Relaxed structures: F-43m CdTe(110) on Pnma Sr2Si(100)

5 cells of CdTe(110) on 3 of Sr2Si(100), with [1-11] along [011]; the film is strained by +1.6% and −4.1% in the plane and +1.2% along its normal. The learned potential PET-MAD placed the film on the substrate, for up to three pairs of terminations. DFT then relaxed up to 6 Å on each side of the interface, with the rest of the substrate held and the rest of the film rigid, and the same atoms of each slab alone.

The interface (50 Cd, 36 Si, 72 Sr and 50 Te atoms), relaxed in r2SCAN+rVV10:
208
Lattice="5.1204 9.5599 0 -10.2409 9.5599 0 0 0 60.48" pbc="T T F"
Sr -3.839 7.679 7.168
Sr 1.281 7.679 7.168
Sr -3.839 17.239 7.168
Sr -3.842 3.753 7.661
Sr 1.278 3.753 7.661
Sr -3.842 13.313 7.661
Si -1.276 5.834 8.431
Si -6.396 15.394 8.431
Si -1.276 15.394 8.431
Si -8.959 10.506 8.854
Si -3.839 10.506 8.854
Si 1.282 10.506 8.854
Sr -6.398 8.96 9.511
Sr -1.278 8.96 9.511
Sr 3.843 8.96 9.511
Sr -1.274 3.102 10.492
Sr -6.395 12.662 10.492
Sr -1.274 12.662 10.492
Sr -3.834 6.441 10.836
Sr 1.287 6.441 10.836
Sr -3.834 16.001 10.836
Sr -8.962 10.287 12.006
Sr -3.841 10.287 12.006
Sr 1.279 10.287 12.006
Si -6.401 8.579 12.714
Si -1.28 8.579 12.714
Si 3.84 8.579 12.714
Si -3.84 3.799 12.771
Si 1.28 3.799 12.771
Si -3.84 13.358 12.771
Sr -1.28 5.524 13.535
Sr -6.401 15.084 13.535
Sr -1.28 15.084 13.535
Sr -1.28 1.676 14.61
Sr -6.401 11.236 14.61
Sr -1.28 11.236 14.61
Sr -3.84 7.884 14.92
Sr 1.28 7.883 14.92
Sr -3.84 17.443 14.92
Sr -3.84 4.036 15.994
Sr 1.28 4.036 15.994
Sr -3.84 13.595 15.994
Si -1.28 5.761 16.759
Si -8.961 10.541 16.816
Si -3.84 10.541 16.816
Si 1.28 10.541 16.816
Si -6.401 15.321 16.759
Si -1.28 15.321 16.759
Sr -6.401 8.816 17.581
Sr -1.28 8.816 17.581
Sr 3.84 8.816 17.581
Sr -1.28 3.103 18.655
Sr -6.401 12.663 18.655
Sr -1.28 12.663 18.655
Sr -3.84 6.456 18.965
Sr 1.28 6.456 18.965
Sr -3.84 16.016 18.965
Sr -8.961 10.304 20.04
Sr -3.84 10.304 20.04
Sr 1.28 10.304 20.04
Si -6.401 8.579 20.805
Si -1.28 8.579 20.805
Si 3.84 8.579 20.805
Si -3.84 3.799 20.861
Si 1.28 3.799 20.861
Si -3.84 13.358 20.861
Sr -1.28 5.524 21.626
Sr -6.401 15.084 21.626
Sr -1.28 15.084 21.626
Sr -1.28 1.676 22.701
Sr -6.401 11.236 22.701
Sr -1.28 11.236 22.701
Sr -3.84 7.884 23.01
Sr 1.28 7.883 23.01
Sr -3.84 17.443 23.01
Sr -3.84 4.036 24.085
Sr 1.28 4.036 24.085
Sr -3.84 13.595 24.085
Si -1.28 5.761 24.85
Si -6.401 15.321 24.85
Si -1.28 15.321 24.85
Si -8.961 10.541 24.907
Si -3.84 10.541 24.907
Si 1.28 10.541 24.907
Sr 3.824 8.845 25.403
Sr -1.249 8.808 25.552
Sr -6.414 8.835 25.688
Sr -1.218 3.034 26.714
Sr -1.265 12.446 26.727
Sr -6.516 12.691 26.776
Sr 1.352 6.496 27.026
Sr -3.849 6.606 27.024
Sr -3.897 16.014 27.089
Si 3.811 8.201 28.323
Sr -9.084 10.116 28.271
Sr -3.845 10.204 28.309
Si -3.761 3.865 28.484
Sr 1.33 10.176 28.455
Si -1.298 8.622 28.556
Si -6.416 8.374 28.807
Si -4.136 13.403 28.854
Si 1.326 3.717 29.035
Sr -1.204 5.73 29.45
Sr -1.345 14.867 29.852
Sr -6.544 15.215 30.209
Sr -6.708 11.573 30.625
Cd 4.171 8.967 30.653
Cd -3.737 3.572 30.95
Cd -3.373 12.527 31.054
Cd -6.023 8.364 31.382
Sr -1.394 9.258 31.623
Sr -0.291 2.718 31.666
Te 1.752 7.808 31.907
Te -8.911 9.429 32.186
Te -1.979 5.471 32.509
Te -0.905 12.589 32.483
Te -4.455 10.474 32.684
Cd 0.684 5.754 33.427
Te -4.527 15.029 34.247
Te -5.686 7.217 34.295
Te 2.772 11.249 34.327
Te -8.392 12.943 34.389
Cd 1.643 8.732 34.631
Cd -5.456 12.463 34.554
Cd -1.828 14.274 34.614
Cd 0.3 0.857 34.651
Cd -3.014 6.771 34.841
Te -1.185 8.9 34.784
Cd 0.971 4.676 36.847
Te -1.798 5.23 36.847
Te 2.298 7.142 36.847
Cd -6.198 8.5 36.847
Te -8.967 9.054 36.847
Cd -2.102 10.412 36.847
Te -4.871 10.966 36.847
Cd 1.995 12.324 36.847
Te -0.774 12.878 36.847
Cd -5.174 16.148 36.847
Cd -2.614 6.588 39.182
Te -5.383 7.142 39.181
Cd 1.483 8.5 39.182
Te -1.286 9.054 39.181
Cd -9.782 10.412 39.182
Te 2.81 10.966 39.181
Cd -5.686 12.324 39.182
Te -8.455 12.878 39.181
Cd -1.59 14.236 39.182
Te -4.358 14.79 39.181
Cd 0.971 4.676 41.516
Te -1.798 5.23 41.516
Te 2.298 7.142 41.516
Cd -6.198 8.5 41.516
Te -8.967 9.054 41.516
Cd -2.102 10.412 41.516
Te -4.871 10.966 41.516
Cd 1.995 12.324 41.516
Te -0.774 12.878 41.516
Cd -5.174 16.148 41.516
Cd -2.614 6.588 43.851
Te -5.383 7.142 43.85
Cd 1.483 8.5 43.851
Te -1.286 9.054 43.85
Cd -9.782 10.412 43.851
Te 2.81 10.966 43.85
Cd -5.686 12.324 43.851
Te -8.455 12.878 43.85
Cd -1.59 14.236 43.851
Te -4.358 14.79 43.85
Cd 0.971 4.676 46.185
Te -1.798 5.23 46.185
Te 2.298 7.142 46.185
Cd -6.198 8.5 46.185
Te -8.967 9.054 46.185
Cd -2.102 10.412 46.185
Te -4.871 10.966 46.185
Cd 1.995 12.324 46.185
Te -0.774 12.878 46.185
Cd -5.174 16.148 46.185
Cd -2.614 6.588 48.519
Te -5.383 7.142 48.519
Cd 1.483 8.5 48.519
Te -1.286 9.054 48.519
Cd -9.782 10.412 48.519
Te 2.81 10.966 48.519
Cd -5.686 12.324 48.519
Te -8.455 12.878 48.519
Cd -1.59 14.236 48.519
Te -4.358 14.79 48.519
Te -1.754 5.184 50.795
Te 2.342 7.096 50.795
Te -8.922 9.008 50.795
Te -4.826 10.92 50.795
Te -0.73 12.832 50.795
Cd 1.033 4.616 50.945
Cd -6.136 8.44 50.945
Cd -2.039 10.352 50.945
Cd 2.057 12.264 50.945
Cd -5.112 16.088 50.945
Cd 0.213 1.258 52.566
Cd -2.859 6.994 52.566
Cd 1.237 8.906 52.566
Cd -5.931 12.73 52.566
Cd -1.835 14.642 52.566
Te 1.696 3.44 53.398
Te -5.472 7.264 53.398
Te -1.376 9.176 53.398
Te 2.721 11.088 53.398
Te -4.448 14.912 53.398

The strained slab of F-43m CdTe(110) alone (50 Cd and 50 Te atoms), relaxed in r2SCAN+rVV10:
100
Lattice="5.1204 9.5599 0 -10.2409 9.5599 0 0 0 34.56" pbc="T T F"
Te -1.883 5.329 6.565
Te 2.213 7.241 6.565
Te -9.051 9.153 6.565
Te -4.955 11.065 6.565
Te -0.859 12.977 6.565
Cd -3.366 3.147 7.397
Cd 0.73 5.059 7.397
Cd -6.439 8.883 7.397
Cd -2.342 10.794 7.398
Cd -5.414 16.53 7.397
Cd -2.547 6.505 9.018
Cd 1.55 8.417 9.018
Cd -9.715 10.329 9.018
Cd -5.619 12.241 9.018
Cd -1.523 14.153 9.018
Te -5.334 7.073 9.168
Te -1.237 8.985 9.168
Te 2.859 10.897 9.168
Te -8.406 12.809 9.168
Te -4.31 14.721 9.168
Cd 0.975 4.653 11.444
Te -1.794 5.207 11.444
Te 2.303 7.119 11.444
Cd -6.193 8.477 11.444
Te -8.962 9.031 11.444
Cd -2.097 10.389 11.444
Te -4.866 10.943 11.444
Cd 1.999 12.301 11.444
Te -0.77 12.855 11.444
Cd -5.169 16.125 11.444
Cd -2.609 6.565 13.779
Te -5.378 7.119 13.778
Cd 1.487 8.477 13.779
Te -1.282 9.031 13.778
Cd -9.778 10.389 13.779
Te 2.815 10.943 13.778
Cd -5.681 12.301 13.779
Te -8.45 12.855 13.778
Cd -1.585 14.213 13.779
Te -4.354 14.767 13.778
Cd 0.975 4.653 16.113
Te -1.794 5.207 16.113
Te 2.303 7.119 16.113
Cd -6.193 8.477 16.113
Te -8.962 9.031 16.113
Cd -2.097 10.389 16.113
Te -4.866 10.943 16.113
Cd 1.999 12.301 16.113
Te -0.77 12.855 16.113
Cd -5.169 16.125 16.113
Cd -2.609 6.565 18.448
Te -5.378 7.119 18.447
Cd 1.487 8.477 18.448
Te -1.282 9.031 18.447
Cd -9.778 10.389 18.448
Te 2.815 10.943 18.447
Cd -5.681 12.301 18.448
Te -8.45 12.855 18.447
Cd -1.585 14.213 18.448
Te -4.354 14.767 18.447
Cd 0.975 4.653 20.782
Te -1.794 5.207 20.782
Te 2.303 7.119 20.782
Cd -6.193 8.477 20.782
Te -8.962 9.031 20.782
Cd -2.097 10.389 20.782
Te -4.866 10.943 20.782
Cd 1.999 12.301 20.782
Te -0.77 12.855 20.782
Cd -5.169 16.125 20.782
Cd -2.609 6.565 23.116
Te -5.378 7.119 23.116
Cd 1.487 8.477 23.116
Te -1.282 9.031 23.116
Cd -9.778 10.389 23.116
Te 2.815 10.943 23.116
Cd -5.681 12.301 23.116
Te -8.45 12.855 23.116
Cd -1.585 14.213 23.116
Te -4.354 14.767 23.116
Te -1.749 5.161 25.392
Te 2.347 7.073 25.392
Te -8.918 8.985 25.392
Te -4.822 10.897 25.392
Te -0.725 12.809 25.392
Cd 1.038 4.593 25.542
Cd -6.131 8.417 25.542
Cd -2.035 10.329 25.542
Cd 2.062 12.241 25.542
Cd -5.107 16.065 25.542
Cd 0.218 1.235 27.163
Cd -2.854 6.971 27.163
Cd 1.242 8.883 27.163
Cd -5.927 12.707 27.163
Cd -1.83 14.619 27.163
Te 1.701 3.417 27.995
Te -5.468 7.241 27.995
Te -1.371 9.153 27.995
Te 2.725 11.065 27.995
Te -4.443 14.889 27.995
